Relaxed structures from a DFT study of these cases:
- tricarbonyl(cycloheptatriene)molybdenum adsorbed on a full inhibitor layer of acetic acid (bound by AcOH → C2H3O2* + ½ H2; 5.6 per nm²) on bare TiN(100)
- the reaction Mo(cht)(CO)3 → C10H7MoO3* + H* (by C-H scission, on the surface's metal atoms; Mo(cht)(CO)3 = tricarbonyl(cycloheptatriene)molybdenum) at a full inhibitor layer of acetic acid (bound by AcOH → C2H3O2* + ½ H2; 5.6 per nm²) on bare TiN(100)
- the reaction [C2H3O2]* + Mo(cht)(CO)3 → [C2H3O2]Mo(cht)(CO)2* + CO (Mo(cht)(CO)3 = tricarbonyl(cycloheptatriene)molybdenum) at a full inhibitor layer of acetic acid (bound by AcOH → C2H3O2* + ½ H2; 5.6 per nm²) on bare TiN(100)
- tricarbonyl(cycloheptatriene)molybdenum adsorbed on a full inhibitor layer of acetic acid (bound by AcOH → C2H3O2* + ½ H2; 5.6 per nm²), less one molecule per cell, on bare TiN(100)
- the reaction Mo(cht)(CO)3 → Mo(cht)(CO)2* + CO* (Mo(cht)(CO)3 = tricarbonyl(cycloheptatriene)molybdenum) at a full inhibitor layer of acetic acid (bound by AcOH → C2H3O2* + ½ H2; 5.6 per nm²), less one molecule per cell, on bare TiN(100)
- the reaction Mo(cht)(CO)3 → C10H7MoO3* + H* (by C-H scission, on the surface's metal atoms; Mo(cht)(CO)3 = tricarbonyl(cycloheptatriene)molybdenum) at a full inhibitor layer of acetic acid (bound by AcOH → C2H3O2* + ½ H2; 5.6 per nm²), less one molecule per cell, on bare TiN(100)
- the reaction [C2H3O2]* + Mo(cht)(CO)3 → [C2H3O2]Mo(cht)(CO)2* + CO (Mo(cht)(CO)3 = tricarbonyl(cycloheptatriene)molybdenum) at a full inhibitor layer of acetic acid (bound by AcOH → C2H3O2* + ½ H2; 5.6 per nm²), less one molecule per cell, on bare TiN(100)

They can include metastable forms and reference structures, such as a clean host or a free molecule. Learned potentials proposed many of the starting structures, and made any amorphous part.

A slab (C28H35MoN80O21Ti80), relaxed in r2SCAN+rVV10 with the first 80 atoms held:
245
Lattice="13.3585 0 0 0 13.3585 0 0 0 30" pbc="T T F"
N 0 0 6
N 6.679 0 6
Ti 4.676 0.668 6
Ti 11.355 0.668 6
N 2.672 1.336 6
N 9.351 1.336 6
Ti 0.668 2.004 6
Ti 7.347 2.004 6
N 5.343 2.672 6
N 12.023 2.672 6
Ti 3.34 3.34 6
Ti 10.019 3.34 6
N 1.336 4.008 6
N 8.015 4.008 6
Ti 6.011 4.676 6
Ti 12.691 4.676 6
N 4.008 5.343 6
N 10.687 5.343 6
Ti 2.004 6.011 6
Ti 8.683 6.011 6
N 0 6.679 6
N 6.679 6.679 6
Ti 4.676 7.347 6
Ti 11.355 7.347 6
N 2.672 8.015 6
N 9.351 8.015 6
Ti 0.668 8.683 6
Ti 7.347 8.683 6
N 5.343 9.351 6
N 12.023 9.351 6
Ti 3.34 10.019 6
Ti 10.019 10.019 6
N 1.336 10.687 6
N 8.015 10.687 6
Ti 6.011 11.355 6
Ti 12.691 11.355 6
N 4.008 12.023 6
N 10.687 12.023 6
Ti 2.004 12.691 6
Ti 8.683 12.691 6
Ti 0 0 8.112
Ti 6.679 0 8.112
N 4.676 0.668 8.112
N 11.355 0.668 8.112
Ti 2.672 1.336 8.112
Ti 9.351 1.336 8.112
N 0.668 2.004 8.112
N 7.347 2.004 8.112
Ti 5.343 2.672 8.112
Ti 12.023 2.672 8.112
N 3.34 3.34 8.112
N 10.019 3.34 8.112
Ti 1.336 4.008 8.112
Ti 8.015 4.008 8.112
N 6.011 4.676 8.112
N 12.691 4.676 8.112
Ti 4.008 5.343 8.112
Ti 10.687 5.343 8.112
N 2.004 6.011 8.112
N 8.683 6.011 8.112
Ti 0 6.679 8.112
Ti 6.679 6.679 8.112
N 4.676 7.347 8.112
N 11.355 7.347 8.112
Ti 2.672 8.015 8.112
Ti 9.351 8.015 8.112
N 0.668 8.683 8.112
N 7.347 8.683 8.112
Ti 5.343 9.351 8.112
Ti 12.023 9.351 8.112
N 3.34 10.019 8.112
N 10.019 10.019 8.112
Ti 1.336 10.687 8.112
Ti 8.015 10.687 8.112
N 6.011 11.355 8.112
N 12.691 11.355 8.112
Ti 4.008 12.023 8.112
Ti 10.687 12.023 8.112
N 2.004 12.691 8.112
N 8.683 12.691 8.112
Ti 4.675 0.664 10.206
Ti 7.352 1.999 10.221
N 5.342 2.67 10.227
Ti 3.336 3.34 10.205
Ti 6.011 4.68 10.2
Ti 12.678 4.661 10.248
N 4.006 5.349 10.246
Ti 1.999 6.011 10.226
Ti 8.694 5.989 10.239
Ti 11.362 7.328 10.235
Ti 4.671 7.356 10.216
N 9.354 8.005 10.249
Ti 0.669 8.691 10.215
Ti 7.35 8.675 10.221
Ti 3.349 10.02 10.223
Ti 10.019 10.014 10.22
N 1.339 10.693 10.238
Ti 6.015 11.351 10.21
Ti 12.683 11.369 10.22
N 4.008 12.023 10.247
Ti 2.007 12.705 10.218
Ti 8.688 12.677 10.234
N 6.681 13.354 10.247
N -0.001 0.008 10.272
Ti 11.363 0.698 10.276
N 2.659 1.345 10.256
N 9.351 1.331 10.257
Ti 0.626 2.019 10.259
N 12.014 2.677 10.265
Ti 10.036 3.339 10.255
N 1.332 4.008 10.262
N 8.014 4 10.265
N 10.689 5.336 10.306
N 0.004 6.677 10.26
N 6.683 6.677 10.252
N 2.672 8.018 10.252
N 5.348 9.351 10.253
N 12.022 9.35 10.251
N 8.016 10.681 10.251
N 10.687 12.032 10.264
N 6.001 4.676 12.229
N 6.011 11.352 12.238
N 12.696 11.353 12.244
N 4.662 0.693 12.272
Ti 9.339 1.298 12.315
N 0.635 2.007 12.333
N 7.332 1.969 12.274
Ti 5.33 2.662 12.314
N 9.925 3.3 12.298
N 3.365 3.353 12.26
N 12.757 4.706 12.324
Ti 4.02 5.352 12.35
N 2.028 5.998 12.284
N 8.662 5.983 12.328
N 4.664 7.375 12.28
N 11.382 7.362 12.284
Ti 9.339 8.01 12.347
N 7.357 8.646 12.279
N 0.662 8.713 12.287
N 3.355 10.023 12.342
N 9.999 10.008 12.285
Ti 1.357 10.67 12.326
N 2.052 12.708 12.263
N 11.359 0.683 12.402
Ti 2.689 1.347 12.36
Ti 1.36 3.998 12.375
Ti 7.96 3.99 12.388
Ti 0.029 6.714 12.367
Ti 6.668 6.678 12.359
Ti 2.679 8.025 12.363
Ti 5.346 9.361 12.368
Ti 12.022 9.377 12.35
Ti 8.016 10.683 12.362
Ti 4.012 12.038 12.356
Ti 10.678 11.999 12.378
N 8.677 12.674 12.363
Ti 0.009 13.354 12.377
Ti 6.667 13.35 12.355
Ti 10.688 5.317 12.555
Ti 11.958 2.798 12.748
H 11.221 4.038 13.729
O 5.513 2.773 14.307
O 0.433 12.874 14.331
O 2.617 1.694 14.383
O 1.689 3.742 14.384
O 7.509 3.787 14.406
O 4.324 5.54 14.372
O 6.318 6.571 14.365
O 0.35 6.856 14.393
O 2.371 7.843 14.38
O 9.494 7.93 14.386
O 5.718 9.473 14.388
O 11.904 9.701 14.378
O 7.732 10.466 14.365
O 1.377 10.857 14.356
O 10.868 11.694 14.395
O 4.312 12.24 14.375
O 6.334 13.219 14.368
O 10.596 5.988 14.47
O 9.174 1.398 14.593
C 6.496 3.256 14.945
C 5.275 6.153 14.944
C 6.788 9.856 14.946
C 1.053 11.943 14.91
H 12.005 0.6 14.964
C 12.136 2.724 15.015
C 2.26 2.766 14.953
C 10.227 7.089 14.974
C 1.386 7.313 14.964
C 11.407 10.704 14.967
C 5.313 12.757 14.952
H 12.375 4.817 15.24
C 9.497 2.058 15.506
C 12.374 1.363 15.64
H 0.096 1.21 15.711
C 12.374 3.87 15.765
H 11.727 7.939 16.11
C 10.78 7.437 16.319
C 1.468 12.16 16.335
H 2.323 12.84 16.306
C 2.536 2.917 16.419
C 6.414 3.137 16.435
C 5.137 6.441 16.408
H 7.423 8.534 16.437
C 6.978 9.534 16.397
C 5.281 12.845 16.45
H 3.19 3.782 16.544
C 1.459 7.175 16.457
H 4.683 7.432 16.484
C 11.463 10.746 16.467
H 4.818 0.44 16.715
H 6.979 2.251 16.73
H 5.379 3.001 16.735
C 9.288 4.681 16.68
O 8.539 5.568 16.696
H 1.807 6.16 16.673
H 3.01 2.028 16.827
H 10.123 8.122 16.849
H 1.772 11.224 16.797
H 11.9 11.693 16.782
H 1.605 3.127 16.948
Mo 10.402 3.078 16.904
H 6.856 3.991 16.935
H 4.477 5.723 16.889
H 6.112 6.464 16.889
H 10.974 6.543 16.906
H 0.472 7.294 16.902
H 2.165 7.887 16.878
H 6.026 9.508 16.924
H 12.038 9.92 16.872
H 7.666 10.239 16.86
H 10.442 10.715 16.851
H 4.679 12.041 16.87
H 0.678 12.646 16.909
H 6.29 12.836 16.855
H 11.172 0.158 17.048
C 11.699 1.1 16.958
C 12.528 4.05 17.187
H 12.758 5.068 17.486
C 11.901 1.793 18.139
C 12.346 3.148 18.246
C 9.096 2.78 18.332
H 11.559 1.339 19.063
O 8.302 2.654 19.168
H 12.438 3.552 19.247

A slab (C28H35MoN80O21Ti80), relaxed in r2SCAN+rVV10 with the first 80 atoms held:
245
Lattice="13.3585 0 0 0 13.3585 0 0 0 30" pbc="T T F"
N 0 0 6
N 6.679 0 6
Ti 4.676 0.668 6
Ti 11.355 0.668 6
N 2.672 1.336 6
N 9.351 1.336 6
Ti 0.668 2.004 6
Ti 7.347 2.004 6
N 5.343 2.672 6
N 12.023 2.672 6
Ti 3.34 3.34 6
Ti 10.019 3.34 6
N 1.336 4.008 6
N 8.015 4.008 6
Ti 6.011 4.676 6
Ti 12.691 4.676 6
N 4.008 5.343 6
N 10.687 5.343 6
Ti 2.004 6.011 6
Ti 8.683 6.011 6
N 0 6.679 6
N 6.679 6.679 6
Ti 4.676 7.347 6
Ti 11.355 7.347 6
N 2.672 8.015 6
N 9.351 8.015 6
Ti 0.668 8.683 6
Ti 7.347 8.683 6
N 5.343 9.351 6
N 12.023 9.351 6
Ti 3.34 10.019 6
Ti 10.019 10.019 6
N 1.336 10.687 6
N 8.015 10.687 6
Ti 6.011 11.355 6
Ti 12.691 11.355 6
N 4.008 12.023 6
N 10.687 12.023 6
Ti 2.004 12.691 6
Ti 8.683 12.691 6
Ti 0 0 8.112
Ti 6.679 0 8.112
N 4.676 0.668 8.112
N 11.355 0.668 8.112
Ti 2.672 1.336 8.112
Ti 9.351 1.336 8.112
N 0.668 2.004 8.112
N 7.347 2.004 8.112
Ti 5.343 2.672 8.112
Ti 12.023 2.672 8.112
N 3.34 3.34 8.112
N 10.019 3.34 8.112
Ti 1.336 4.008 8.112
Ti 8.015 4.008 8.112
N 6.011 4.676 8.112
N 12.691 4.676 8.112
Ti 4.008 5.343 8.112
Ti 10.687 5.343 8.112
N 2.004 6.011 8.112
N 8.683 6.011 8.112
Ti 0 6.679 8.112
Ti 6.679 6.679 8.112
N 4.676 7.347 8.112
N 11.355 7.347 8.112
Ti 2.672 8.015 8.112
Ti 9.351 8.015 8.112
N 0.668 8.683 8.112
N 7.347 8.683 8.112
Ti 5.343 9.351 8.112
Ti 12.023 9.351 8.112
N 3.34 10.019 8.112
N 10.019 10.019 8.112
Ti 1.336 10.687 8.112
Ti 8.015 10.687 8.112
N 6.011 11.355 8.112
N 12.691 11.355 8.112
Ti 4.008 12.023 8.112
Ti 10.687 12.023 8.112
N 2.004 12.691 8.112
N 8.683 12.691 8.112
Ti 4.672 0.672 10.225
Ti 0.671 2.012 10.231
Ti 7.355 1.992 10.228
N 12.024 2.673 10.241
Ti 3.345 3.344 10.222
Ti 10.021 3.341 10.239
Ti 6.015 4.673 10.211
Ti 12.694 4.683 10.233
Ti 2.004 6.013 10.225
Ti 8.682 6 10.221
N 6.676 6.677 10.25
Ti 11.361 7.342 10.221
Ti 4.666 7.358 10.223
Ti 0.673 8.695 10.226
Ti 7.345 8.675 10.222
N 12.021 9.348 10.247
Ti 3.339 10.026 10.235
Ti 10.011 10.011 10.219
Ti 6.006 11.354 10.22
Ti 12.686 11.352 10.217
Ti 2.01 12.697 10.236
Ti 8.682 12.678 10.237
N -0.001 0.003 10.265
Ti 11.35 0.663 10.254
N 2.671 1.342 10.257
N 9.354 1.329 10.255
N 5.348 2.67 10.25
N 1.339 4.011 10.256
N 8.018 3.998 10.253
N 4.01 5.349 10.251
N 10.688 5.343 10.257
N 0.005 6.685 10.256
N 2.669 8.022 10.259
N 9.351 8.005 10.253
N 5.341 9.353 10.256
N 1.337 10.696 10.255
N 8.01 10.68 10.253
N 4.006 12.026 10.259
N 10.683 12.017 10.256
N 6.679 13.355 10.256
N 6.015 4.672 12.242
N 4.668 0.701 12.287
Ti 9.367 1.299 12.313
N 0.655 1.998 12.301
N 7.361 1.968 12.293
Ti 12.027 2.705 12.292
N 10.017 3.339 12.345
N 3.374 3.359 12.288
N 12.703 4.699 12.328
N 2.022 5.996 12.291
N 8.655 5.986 12.29
N 4.66 7.376 12.29
N 11.377 7.356 12.29
N 7.353 8.643 12.284
N 0.657 8.716 12.29
Ti 12.033 9.349 12.345
N 9.989 9.984 12.277
N 6.009 11.352 12.253
N 12.685 11.364 12.259
N 2.009 12.722 12.337
Ti 13.339 13.356 12.307
N 11.363 0.655 12.37
Ti 2.664 1.351 12.372
Ti 5.357 2.678 12.354
Ti 1.353 4.006 12.366
Ti 8.022 3.986 12.358
Ti 4.016 5.354 12.351
Ti 10.685 5.353 12.371
Ti 0.01 6.676 12.372
Ti 6.673 6.664 12.351
Ti 2.659 8.037 12.375
Ti 9.347 7.995 12.358
Ti 5.341 9.354 12.365
N 3.34 10.031 12.359
Ti 1.329 10.721 12.367
Ti 8.005 10.671 12.36
Ti 4.008 12.038 12.368
Ti 10.684 11.988 12.363
N 8.676 12.666 12.351
Ti 6.677 13.349 12.366
O 2.603 1.707 14.407
O 5.688 2.816 14.395
O 12.171 3.042 14.44
O 1.627 3.736 14.39
O 7.72 3.785 14.388
O 4.322 5.544 14.383
O 10.476 5.659 14.382
O 6.341 6.538 14.385
O 0.316 6.873 14.386
O 9.437 7.654 14.4
O 2.327 7.882 14.397
O 5.688 9.479 14.394
O 11.833 9.591 14.357
O 7.72 10.445 14.385
O 1.211 10.991 14.373
O 10.728 11.546 14.389
O 4.307 12.25 14.397
O 6.335 13.224 14.392
O 9.541 1.063 14.61
C 2.266 2.801 14.949
C 11.126 10.474 14.923
C 6.745 3.22 14.96
C 5.285 6.134 14.951
C 9.878 6.607 14.96
C 1.3 7.411 14.966
C 6.735 9.901 14.961
O 0.028 12.803 14.953
C 5.294 12.797 14.967
C 12.236 2.116 15.172
C 0.874 11.877 15.197
C 10.487 0.801 15.263
H 9.799 9.527 16.205
H 3.68 3.587 16.254
C 10.676 10.17 16.319
Mo 12.03 0.711 16.398
C 2.733 3.048 16.354
C 6.871 2.967 16.437
C 5.142 6.426 16.418
C 9.623 6.436 16.431
H 2.434 11.159 16.433
H 8.707 5.845 16.521
H 4.725 7.435 16.488
C 1.254 7.514 16.465
C 6.831 9.717 16.45
C 1.552 11.785 16.534
C 5.214 12.981 16.458
H 4.785 0.612 16.635
H 7.157 1.918 16.551
H 7.251 8.722 16.626
H 1.33 8.568 16.741
H 10.384 11.076 16.84
H 2.918 2.112 16.878
H 5.916 3.107 16.942
H 7.644 3.593 16.878
H 2.032 3.682 16.895
H 4.45 5.734 16.895
H 10.436 5.878 16.893
H 6.11 6.421 16.916
H 2.119 6.998 16.887
H 0.334 7.086 16.856
H 9.474 7.392 16.929
H 11.441 9.616 16.863
H 5.843 9.755 16.905
H 7.495 10.459 16.89
H 4.563 12.235 16.91
H 1.825 12.779 16.885
H 6.208 12.954 16.902
H 0.872 11.334 17.261
H 12.826 3.338 17.414
H 9.316 1.409 17.59
C 12.444 2.402 17.807
C 10.33 1.253 17.939
H 10.56 3.351 18.089
H 9.893 12.54 18.128
H 1.119 1.772 18.22
C 0.074 1.483 18.267
C 10.668 13.289 18.264
C 11.073 2.458 18.448
C 11.945 12.788 18.541
C 13.18 0.157 18.588
H 12.02 11.722 18.721
C 3.566 9.49 18.79
H 0.686 12.918 18.845
O 3.802 8.417 19.039
H 11.113 2.51 19.544

A slab (C27H35MoN80O20Ti80), relaxed in r2SCAN+rVV10 with the first 80 atoms held:
243
Lattice="13.3585 0 0 0 13.3585 0 0 0 30" pbc="T T F"
N 0 0 6
N 6.679 0 6
Ti 4.676 0.668 6
Ti 11.355 0.668 6
N 2.672 1.336 6
N 9.351 1.336 6
Ti 0.668 2.004 6
Ti 7.347 2.004 6
N 5.343 2.672 6
N 12.023 2.672 6
Ti 3.34 3.34 6
Ti 10.019 3.34 6
N 1.336 4.008 6
N 8.015 4.008 6
Ti 6.011 4.676 6
Ti 12.691 4.676 6
N 4.008 5.343 6
N 10.687 5.343 6
Ti 2.004 6.011 6
Ti 8.683 6.011 6
N 0 6.679 6
N 6.679 6.679 6
Ti 4.676 7.347 6
Ti 11.355 7.347 6
N 2.672 8.015 6
N 9.351 8.015 6
Ti 0.668 8.683 6
Ti 7.347 8.683 6
N 5.343 9.351 6
N 12.023 9.351 6
Ti 3.34 10.019 6
Ti 10.019 10.019 6
N 1.336 10.687 6
N 8.015 10.687 6
Ti 6.011 11.355 6
Ti 12.691 11.355 6
N 4.008 12.023 6
N 10.687 12.023 6
Ti 2.004 12.691 6
Ti 8.683 12.691 6
Ti 0 0 8.112
Ti 6.679 0 8.112
N 4.676 0.668 8.112
N 11.355 0.668 8.112
Ti 2.672 1.336 8.112
Ti 9.351 1.336 8.112
N 0.668 2.004 8.112
N 7.347 2.004 8.112
Ti 5.343 2.672 8.112
Ti 12.023 2.672 8.112
N 3.34 3.34 8.112
N 10.019 3.34 8.112
Ti 1.336 4.008 8.112
Ti 8.015 4.008 8.112
N 6.011 4.676 8.112
N 12.691 4.676 8.112
Ti 4.008 5.343 8.112
Ti 10.687 5.343 8.112
N 2.004 6.011 8.112
N 8.683 6.011 8.112
Ti 0 6.679 8.112
Ti 6.679 6.679 8.112
N 4.676 7.347 8.112
N 11.355 7.347 8.112
Ti 2.672 8.015 8.112
Ti 9.351 8.015 8.112
N 0.668 8.683 8.112
N 7.347 8.683 8.112
Ti 5.343 9.351 8.112
Ti 12.023 9.351 8.112
N 3.34 10.019 8.112
N 10.019 10.019 8.112
Ti 1.336 10.687 8.112
Ti 8.015 10.687 8.112
N 6.011 11.355 8.112
N 12.691 11.355 8.112
Ti 4.008 12.023 8.112
Ti 10.687 12.023 8.112
N 2.004 12.691 8.112
N 8.683 12.691 8.112
Ti 4.673 0.672 10.224
Ti 0.672 2.012 10.23
Ti 7.355 1.992 10.228
N 12.024 2.673 10.241
Ti 3.345 3.344 10.222
Ti 10.021 3.341 10.24
Ti 6.015 4.674 10.212
Ti 12.694 4.683 10.233
Ti 2.004 6.013 10.225
Ti 8.682 6 10.222
N 6.676 6.677 10.25
Ti 11.361 7.343 10.222
Ti 4.666 7.358 10.223
Ti 0.673 8.695 10.226
Ti 7.345 8.675 10.222
N 12.021 9.349 10.248
Ti 3.338 10.026 10.235
Ti 10.011 10.011 10.219
Ti 6.006 11.354 10.219
Ti 12.686 11.352 10.217
Ti 2.011 12.696 10.236
Ti 8.681 12.677 10.237
N -0.001 0.003 10.264
Ti 11.35 0.663 10.254
N 2.671 1.342 10.257
N 9.354 1.329 10.255
N 5.348 2.67 10.25
N 1.339 4.012 10.256
N 8.018 3.998 10.254
N 4.01 5.349 10.251
N 10.688 5.343 10.257
N 0.005 6.685 10.257
N 2.668 8.022 10.259
N 9.351 8.005 10.253
N 5.341 9.353 10.256
N 1.337 10.696 10.255
N 8.01 10.68 10.253
N 4.007 12.026 10.258
N 10.684 12.017 10.255
N 6.679 13.355 10.256
N 6.015 4.672 12.242
N 4.668 0.701 12.286
Ti 9.368 1.299 12.313
N 0.655 1.998 12.301
N 7.361 1.968 12.293
Ti 12.027 2.705 12.291
N 10.017 3.339 12.346
N 3.374 3.359 12.288
N 12.703 4.699 12.327
N 2.022 5.996 12.29
N 8.655 5.987 12.29
N 4.661 7.376 12.289
N 11.378 7.356 12.291
N 7.353 8.643 12.285
N 0.656 8.716 12.292
Ti 12.033 9.35 12.348
N 9.988 9.985 12.277
N 6.009 11.352 12.253
N 12.685 11.365 12.26
N 2.009 12.722 12.336
Ti 13.34 13.357 12.304
N 11.363 0.655 12.369
Ti 2.664 1.351 12.37
Ti 5.357 2.678 12.353
Ti 1.353 4.006 12.366
Ti 8.022 3.986 12.359
Ti 4.017 5.355 12.352
Ti 10.685 5.352 12.371
Ti 0.009 6.677 12.374
Ti 6.673 6.664 12.351
Ti 2.658 8.039 12.373
Ti 9.347 7.994 12.357
Ti 5.34 9.353 12.364
N 3.34 10.031 12.359
Ti 1.329 10.723 12.366
Ti 8.004 10.67 12.361
Ti 4.008 12.038 12.367
Ti 10.684 11.989 12.361
N 8.675 12.666 12.352
Ti 6.677 13.349 12.365
O 2.602 1.704 14.405
O 5.687 2.814 14.395
O 12.175 3.034 14.443
O 1.631 3.735 14.394
O 7.719 3.782 14.39
O 4.324 5.542 14.386
O 10.479 5.66 14.382
O 6.342 6.538 14.384
O 0.33 6.85 14.385
O 9.439 7.655 14.401
O 2.339 7.863 14.395
O 5.684 9.477 14.39
O 11.826 9.594 14.362
O 7.716 10.443 14.387
O 1.214 10.99 14.372
O 10.725 11.551 14.386
O 4.307 12.251 14.396
O 6.335 13.225 14.391
O 9.545 1.058 14.614
C 2.267 2.797 14.95
C 11.12 10.479 14.924
C 6.746 3.214 14.96
C 5.292 6.124 14.954
C 9.887 6.612 14.961
C 1.339 7.341 14.966
C 6.732 9.895 14.96
O 0.03 12.795 14.97
C 5.293 12.798 14.965
C 12.239 2.108 15.174
C 0.862 11.855 15.21
C 10.491 0.794 15.265
H 9.796 9.529 16.208
H 3.665 3.593 16.267
C 10.666 10.182 16.32
Mo 12.034 0.705 16.402
C 2.73 3.033 16.358
C 6.876 2.95 16.435
C 5.167 6.384 16.429
C 9.661 6.45 16.439
C 6.828 9.697 16.447
H 7.186 1.907 16.538
C 1.369 7.262 16.466
H 4.714 7.374 16.533
H 2.362 11.061 16.476
C 5.21 12.987 16.455
H 4.8 0.627 16.628
H 8.821 5.759 16.553
H 7.265 8.707 16.61
C 1.503 11.722 16.562
H 1.87 6.328 16.734
H 10.362 11.089 16.832
H 2.932 2.094 16.869
H 5.917 3.064 16.941
H 2.016 3.643 16.909
H 7.634 3.588 16.883
H 4.512 5.657 16.904
H 10.536 5.995 16.902
H 6.146 6.401 16.906
H 0.357 7.237 16.866
H 9.415 7.394 16.917
H 1.939 8.09 16.883
H 11.433 9.64 16.873
H 5.84 9.712 16.904
H 7.481 10.443 16.895
H 4.543 12.254 16.904
H 1.807 12.703 16.926
H 6.201 12.942 16.904
H 0.786 11.296 17.267
H 12.873 3.324 17.402
H 9.328 1.461 17.586
C 12.473 2.397 17.802
C 10.338 1.29 17.938
H 10.608 3.384 18.071
H 9.871 12.586 18.12
H 1.137 1.737 18.227
C 0.088 1.466 18.273
C 10.657 13.322 18.264
C 11.102 2.485 18.438
C 13.169 0.148 18.606
C 11.923 12.801 18.553
H 11.978 11.734 18.74
H 0.664 12.897 18.873
H 11.141 2.546 19.534
